Relaxed structures: amorphous In58Sn36Si6 oxide

A learned potential made each cell by melting and quenching, and DFT then relaxed it at 0 K.

A cell of the glass, with its volume free (In22O65Si2Sn14), relaxed in r2SCAN+rVV10:
103
Lattice="10.9977 0 0 0 10.9977 0 0 0 10.9977" pbc="T T T"
Si 2.111 6.768 0.049
Sn 6.003 3.067 0.104
O 9.92 8.265 0.117
In 10.019 4.079 0.414
O 2.33 0.736 0.538
O 1.181 3.603 0.547
O 5.059 4.913 0.611
O 10.64 10.807 0.837
Sn 3.035 4.26 0.885
Si 10.496 7.023 0.993
O 7.002 7.201 0.973
O 7.676 3.765 1.148
In 0.65 1.662 1.326
O 9.421 5.88 1.313
O 2.607 6.237 1.543
In 5.265 8.068 1.554
O 4.87 10.077 1.637
O 8.12 0.996 1.743
O 5.385 2.019 1.704
O 10.23 2.923 2.128
In 7.526 5.678 2.298
O 0.309 7.523 2.285
In 3.104 10.962 2.379
In 6.374 0.173 2.54
O 8.805 9.436 2.555
O 3.054 3.539 2.802
In 10.848 9.605 2.757
Sn 8.417 2.681 2.874
O 1.978 9.353 2.877
O 0.774 0.603 3.183
O 5.678 4.793 3.289
O 4.368 7.472 3.258
In 2.294 7.399 3.394
Sn 4.955 2.923 3.474
O 8.381 4.465 3.769
O 7.093 7.142 3.794
O 4.077 1.057 3.901
O 6.782 1.942 3.918
O 6.416 9.949 4.213
Sn 8.166 8.842 4.314
In 1.974 4.054 4.626
Sn 5.397 6.315 4.583
O 9.332 2.199 4.734
O 10.038 8.099 4.704
O 0.168 5.073 4.899
In 0.042 1.108 5.012
O 3.27 5.643 4.96
O 9.028 10.577 5.301
O 4.482 3.204 5.431
O 1.827 2.212 5.534
O 1.773 7.793 5.489
In 9.214 4.136 5.644
In 7.619 1.16 5.785
Sn 3.716 1.363 5.978
Sn 10.937 6.87 5.995
O 4.675 7.604 5.972
In 5.38 9.541 6.075
O 3.228 10.397 6.11
O 6.445 5.557 6.211
O 7.433 8.551 6.21
O 5.669 0.628 6.473
O 0.331 0.051 6.742
O 9.245 5.938 6.718
O 7.48 3.125 6.818
Sn 3.083 6.619 6.781
Sn 1.689 9.534 7.039
In 5.473 3.795 7.217
O 1.267 5.769 7.296
Sn 7.528 6.885 7.318
In 9.277 9.736 7.288
O 10.211 2.995 7.367
O 0.036 8.455 7.378
O 8.198 0.581 7.776
O 3.947 2.141 7.85
O 4.227 5.398 7.911
O 2.808 8.16 8.033
O 5.588 9.287 8.175
In 10.894 1.258 8.432
O 8.681 8.103 8.446
In 0.501 4.334 8.524
In 8.362 3.058 8.738
In 6.374 0.113 8.797
O 1.945 10.589 8.929
O 1.432 2.491 9.006
O 6.71 6.637 9.121
O 6.21 4.039 9.275
O 10.024 10.537 9.265
O 9.637 4.643 9.469
In 3.917 9.212 9.481
Sn 3.052 1.434 9.611
Sn 5.009 5.806 9.752
O 4.556 0.162 9.884
O 7.174 1.733 10.055
O 2.841 5.611 10.13
O 9.826 2.048 10.28
In 7.909 8.049 10.336
In 0.514 9.57 10.323
O 7.407 10.077 10.528
O 3.938 2.933 10.607
O 4.569 7.601 10.624
O 2.129 8.376 10.79
Sn 8.836 0.39 10.944
O 0.54 6.301 10.923

A cell of the glass, with its volume free (In20O62Si3Sn13), relaxed in r2SCAN+rVV10:
98
Lattice="10.8222 0 0 0 10.8222 0 0 0 10.8222" pbc="T T T"
O 8.028 0.123 0.218
O 8.717 2.688 0.174
Sn 9.905 7.508 0.31
O 0.992 8.065 0.269
O 2.187 0.249 0.496
O 5.388 1.297 0.481
O 1.548 5.172 0.474
O 9.628 5.503 0.546
O 4.169 6.302 0.902
In 4.262 10.311 0.965
O 5.561 8.533 1.084
In 5.043 4.343 1.28
O 6.925 5.332 1.336
In 7.528 9.24 1.286
In 10.786 0.47 1.427
In 2.775 2.092 1.444
In 7.308 1.569 1.616
In 0.064 4.238 1.682
In 2.063 6.787 1.725
O 0.785 2.357 1.803
O 9.583 8.909 1.755
O 3.043 8.636 2.169
O 6.369 10.648 2.45
O 3.564 3.676 2.632
O 3.672 0.63 2.704
O 9.052 0.85 2.76
O 6.404 3.15 2.782
In 4.821 7.452 2.838
O 9.307 3.679 2.941
O 0.524 5.864 2.913
O 0.699 10.487 3.236
In 7.774 5.045 3.281
Sn 2.608 9.995 3.518
O 3.2 6.332 3.556
O 6.463 6.645 3.813
In 10.013 9.108 3.827
O 7.899 8.959 3.975
O 4.639 9.21 4.214
Sn 9.062 2.148 4.262
Sn 3.232 4.508 4.391
O 9.048 6.44 4.407
Sn 6.415 10.269 4.393
O 0.661 7.993 4.707
In 5.891 2.9 4.878
Sn 0.204 6.089 4.938
O 7.208 1.176 4.982
O 7.911 3.656 5.103
O 3.815 2.567 5.227
O 4.999 4.895 5.222
O 1.464 4.483 5.272
Sn 7.544 7.453 5.349
O 10.68 1.983 5.356
O 2.509 10.245 5.44
O 9.74 10.195 5.711
O 6.374 9.084 6.14
In 0.819 0.244 6.181
In 4.115 9.186 6.329
O 10.002 4.935 6.524
O 4.897 0.357 6.673
O 3.935 6.967 6.749
O 6.99 6.161 6.804
In 0.499 3.251 6.926
O 8.844 8.053 6.896
O 1.235 6.613 7.074
Sn 3.845 2.119 7.18
O 6.014 3.404 7.166
In 8.102 3.892 7.182
Sn 5.152 5.312 7.238
Si 9.566 9.505 7.207
O 1.878 1.694 7.307
Si 2.583 7.23 7.681
O 2.641 8.843 7.832
O 0.224 9.803 7.835
O 3.522 4.149 7.862
In 6.411 10.474 7.947
O 9.414 2.416 7.982
O 8.509 10.354 8.14
In 10.526 5.878 8.339
In 7.622 7.28 8.693
O 0.812 4.189 8.803
O 8.416 5.169 8.868
O 6.041 8.69 8.915
O 6.876 1.414 9.003
O 4.322 1.602 9.005
O 5.671 6.07 9.13
O 9.873 7.599 9.127
O 2.921 6.567 9.164
Sn 8.932 1.141 9.51
Sn 2.553 4.605 9.669
In 1.547 9.733 9.733
Si 5.607 2.051 9.866
O 10.626 0.289 10.192
Sn 4.764 7.563 10.178
O 3.606 9.168 10.175
O 6.145 3.55 10.287
Sn 7.966 4.515 10.688
O 3.608 3.374 10.794
O 7.912 7.629 10.803

A cell of the glass, with its volume free (In22O63Si2Sn13), relaxed in r2SCAN+rVV10:
100
Lattice="10.9973 0 0 0 10.9973 0 0 0 10.9973" pbc="T T T"
O 10.532 1.171 0.037
O 2.775 2.909 0.023
O 5.163 1.57 0.173
O 7.685 0.505 0.262
O 0.098 3.803 0.345
O 9.334 9.211 0.289
Sn 5.111 8.574 0.6
O 1.216 6.848 0.698
In 5.373 5.32 0.967
Si 1.934 9.962 0.983
O 3.252 5.303 1.127
In 7.056 2.192 1.198
In 9.054 4.835 1.214
O 3.212 8.962 1.178
O 2.308 0.5 1.339
In 10.214 7.704 1.406
In 0.725 1.958 1.546
Sn 3.939 1.997 1.675
In 8.234 10.152 1.763
O 0.776 9.25 1.896
O 7.173 5.603 1.99
O 6.368 9.195 2.013
O 5.458 3.398 2.08
O 4.731 7.119 2.06
In 2.601 7.005 2.389
O 8.401 3.274 2.568
O 10.144 5.983 2.587
O 10.542 0.538 2.856
O 2.496 2.48 2.936
O 4.638 0.702 3.059
O 7.784 0.812 3.071
O 9.276 8.863 3.083
O 0.035 3.163 3.251
Sn 9.429 1.959 3.673
In 6.866 4.447 3.691
In 5.628 8.027 3.669
O 2.321 5.511 3.849
Sn 10.964 9.74 3.766
O 1.962 10.059 4.117
Sn 1.722 3.65 4.379
O 0.561 7.794 4.359
O 3.524 7.825 4.415
In 3.067 0.671 4.48
In 6.238 0.702 4.473
O 5.774 6.089 4.604
In 10.271 6.24 4.622
O 6.417 2.81 4.894
O 5.78 9.553 5.004
O 8.447 5.194 5.184
O 3.668 4.062 5.398
Sn 3.744 6.073 5.37
O 1.753 1.941 5.513
O 9.459 2.02 5.63
O 0.427 4.603 5.616
O 10.774 10.006 5.738
In 1.877 8.689 5.758
O 4.612 1.042 5.885
O 7.605 10.886 6.007
Sn 5.025 2.92 6.406
Si 6.724 9.545 6.363
In 9.559 3.902 6.516
In 6.951 6.217 6.519
O 7.569 8.184 6.501
O 2.17 6.662 6.645
In 9.541 0.204 6.829
O 4.897 6.652 6.99
O 2.617 10.135 7.023
O 6.282 4.26 7.195
O 10.157 5.971 7.188
In 1.893 1.449 7.541
Sn 1.136 5.26 7.622
O 5.796 9.91 7.68
O 3.542 2.997 7.804
O 0.68 3.367 8.055
O 0.036 0.803 8.285
O 8.852 3.126 8.277
O 7.725 5.873 8.544
Sn 3.932 9.912 8.508
O 8.624 10.657 8.615
O 6.1 2.018 8.672
O 10.581 8.416 8.831
In 4.48 6.258 8.935
Sn 7.127 3.88 9.015
Sn 9.493 6.738 8.999
O 3.273 0.726 9.053
O 2.685 5.243 9.13
O 3.316 8.101 9.119
In 6.818 0.131 9.411
O 0.378 5.893 9.426
Sn 4.235 2.471 9.605
In 10.394 2.573 9.568
In 1.386 7.84 9.775
O 5.3 4.339 9.92
In 10.296 10.376 9.878
O 5.198 9.945 10.16
O 1.39 9.838 10.439
O 5.581 6.966 10.531
O 7.999 3.541 10.813
Sn 1.757 4.873 10.924
O 9.202 6.474 10.938

A cell of the glass, with its volume free (In22O65Si2Sn14), relaxed in r2SCAN+rVV10:
103
Lattice="10.9657 0 0 0 10.9657 0 0 0 10.9657" pbc="T T T"
O 6.728 1.812 0.032
Si 2.429 2.232 0.018
O 3.073 9.178 0.048
Sn 6.15 3.788 0.314
O 4.584 5.372 0.349
In 9.134 8.425 0.285
O 1.246 1.329 0.622
O 9.482 1.359 0.908
In 1.422 8.778 1.149
O 2.739 3.401 1.153
O 8.14 3.848 1.161
In 4.247 10.519 1.273
O 7.835 9.54 1.359
O 6.471 6.818 1.624
Sn 9.241 5.423 1.743
In 2.193 5.52 1.722
In 0.024 2.507 1.803
O 0.11 4.585 1.773
O 10.809 9.807 2.058
O 5.693 3.9 2.33
O 0.894 7.109 2.275
In 9.064 10.92 2.428
O 9.108 7.354 2.485
O 3.739 7.053 2.625
O 2.641 9.764 2.63
O 4.543 1.086 2.667
O 7.49 1.271 2.654
Sn 7.119 8.378 2.826
O 5.409 9.494 2.806
In 3.407 2.669 3.115
Sn 7.73 3.152 3.106
Sn 5.169 5.758 3.09
O 1.42 1.886 3.533
O 3.137 4.704 3.525
O 8.003 5.099 3.471
O 9.757 3.003 3.558
In 1.069 10.595 3.715
In 6.159 0.421 3.92
Sn 10.666 7.398 3.861
O 7.949 9.807 3.978
In 3.863 8.763 4.141
O 6.254 7.185 4.216
O 10.24 0.565 4.357
O 6.484 2.633 4.609
O 10.852 9.092 4.795
Sn 0.062 2.351 5.074
O 5.393 4.908 5.103
O 1.099 6.744 5.173
O 3.928 2.635 5.332
O 9.415 6.738 5.294
O 4.873 10.639 5.325
In 7.494 5.941 5.446
O 2.346 9.915 5.35
In 2.638 5.321 5.52
Si 5.391 3.33 5.596
O 3.733 7.22 5.614
In 9.172 10.219 5.69
O 0.856 4.104 5.847
O 7.606 0.753 5.93
In 3.218 0.703 6.267
O 1.377 1.541 6.556
O 8.47 4.432 6.615
In 10.616 5.667 6.645
In 1.198 8.595 6.574
O 7.598 9.067 6.597
O 9.869 2.159 6.702
In 6.155 10.491 6.999
Sn 7.91 2.408 7.078
O 5.973 3.044 7.074
Sn 4.818 6.901 7.276
O 6.714 6.406 7.376
O 10.317 9.497 7.382
O 3.646 5.227 7.466
O 4.826 8.909 7.514
O 1.156 6.878 7.807
O 4.347 0.47 8.03
In 0.484 2.71 8.147
O 9.481 6.796 8.321
In 8.432 8.58 8.33
O 2.04 9.761 8.295
O 7.105 0.799 8.54
O 10.73 4.629 8.612
In 8.289 5.1 8.662
O 8.358 2.992 9
Sn 3.817 9.414 9.177
In 0.178 10.283 9.155
O 10.523 1.259 9.275
O 4.376 7.234 9.334
In 3.4 4.809 9.535
Sn 5.337 1.286 9.594
O 2.132 3.005 9.553
Sn 0.24 6.438 9.567
O 4.938 3.278 9.723
O 9.054 10.119 9.837
O 7.361 7.977 10.021
Sn 8.601 1.228 10.086
O 6.905 5.252 10.134
O 5.316 10.266 10.278
O 0.177 8.423 10.364
O 1.879 5.894 10.596
Sn 5.856 6.879 10.671
O 3.675 1.19 10.845
O 9.609 6.301 10.941

A cell of the glass, with its volume free (In22O65Si2Sn14), relaxed in r2SCAN+rVV10:
103
Lattice="11.1651 0 0 0 11.1651 0 0 0 11.1651" pbc="T T T"
O 6.249 2.897 0.034
O 5.319 6.128 0.085
Sn 7.268 1.073 0.414
In 9.748 6.274 0.556
O 8.822 2.327 0.786
O 10.806 9.346 0.751
O 1.798 4.148 0.95
O 7.704 5.252 0.96
O 2.082 10.612 1.007
O 8.542 7.801 1.199
O 5.121 8.517 1.169
O 7.433 10.4 1.183
O 0.315 1.26 1.332
In 3.402 2.653 1.583
O 4.493 0.761 1.83
In 6.543 7.105 1.759
In 3.834 9.849 1.919
O 2.21 8.325 1.992
O 4.895 3.875 2.169
O 0.023 5.912 2.227
In 6.966 3.813 2.332
Si 1.205 4.714 2.322
Sn 0.354 10.396 2.293
O 7.04 1.699 2.431
In 9.802 1.925 2.623
O 9.685 11.031 2.75
In 8.035 9.8 3.12
O 8.833 3.667 3.235
O 2.356 5.565 3.181
O 0.362 3.655 3.31
Sn 5.539 0.932 3.498
Sn 1.433 7.348 3.531
O 2.854 2.939 3.566
O 6.089 5.553 3.56
O 6.849 8.138 3.605
O 0.021 8.771 3.707
O 1.634 11.135 3.698
In 4.17 4.581 4.003
O 4.407 10.274 3.98
Sn 10.088 4.891 4.135
O 8.798 6.442 4.145
O 6.896 11.041 4.456
In 1.447 1.945 4.627
O 10.558 1.421 4.768
O 5.384 2.49 4.801
O 0.199 6.335 4.912
O 2.636 8.2 4.927
O 8.916 9.473 5
Sn 6.909 6.602 5.058
Sn 9.919 7.792 5.204
Sn 2.746 10.276 5.163
O 3.393 1.045 5.602
O 9.501 4.215 5.886
O 3.764 5.599 5.883
O 5.553 7.793 5.934
In 5.968 9.853 5.856
In 10.444 10.625 5.909
Si 4.711 1.827 6.167
O 6.631 5.058 6.44
O 0.938 2.762 6.523
O 1.318 10.78 6.489
In 9.988 2.395 6.645
O 8.379 7.055 6.659
Sn 3.613 7.547 6.658
O 10.736 8.655 6.757
O 3.946 9.65 6.773
O 5.776 0.916 6.975
O 4.038 3.083 6.992
O 9.3 0.57 7.2
Sn 4.9 4.927 7.454
O 7.239 9.65 7.474
In 8.778 5.034 7.661
O 2.056 7.982 7.851
Sn 2.116 2.654 8.051
In 7.562 0.369 8.316
O 10.782 5.485 8.267
O 4.622 6.749 8.298
In 2.448 10.114 8.292
O 8.801 3.026 8.382
In 0.081 7.483 8.384
Sn 7.756 7.951 8.41
O 3.151 1.031 8.526
O 2.595 4.363 8.879
O 5.547 3.872 8.992
O 7.622 5.933 9.164
O 9.486 8.292 9.347
O 0.611 2.277 9.527
In 4.761 1.993 9.657
O 0.918 10.468 9.666
O 6.147 0.545 9.908
In 0.964 4.884 10.03
O 6.835 8.613 10.002
O 8.761 0.389 10.132
O 3.295 9.155 10.06
In 9.752 2.543 10.159
In 4.897 7.935 10.281
Sn 6.549 4.805 10.496
O 0.584 6.931 10.507
Sn 1.391 0.846 10.836
O 3.065 1.965 10.892
O 10.312 4.471 10.912
In 8.848 9.471 11.029
In 1.5 8.722 11.094
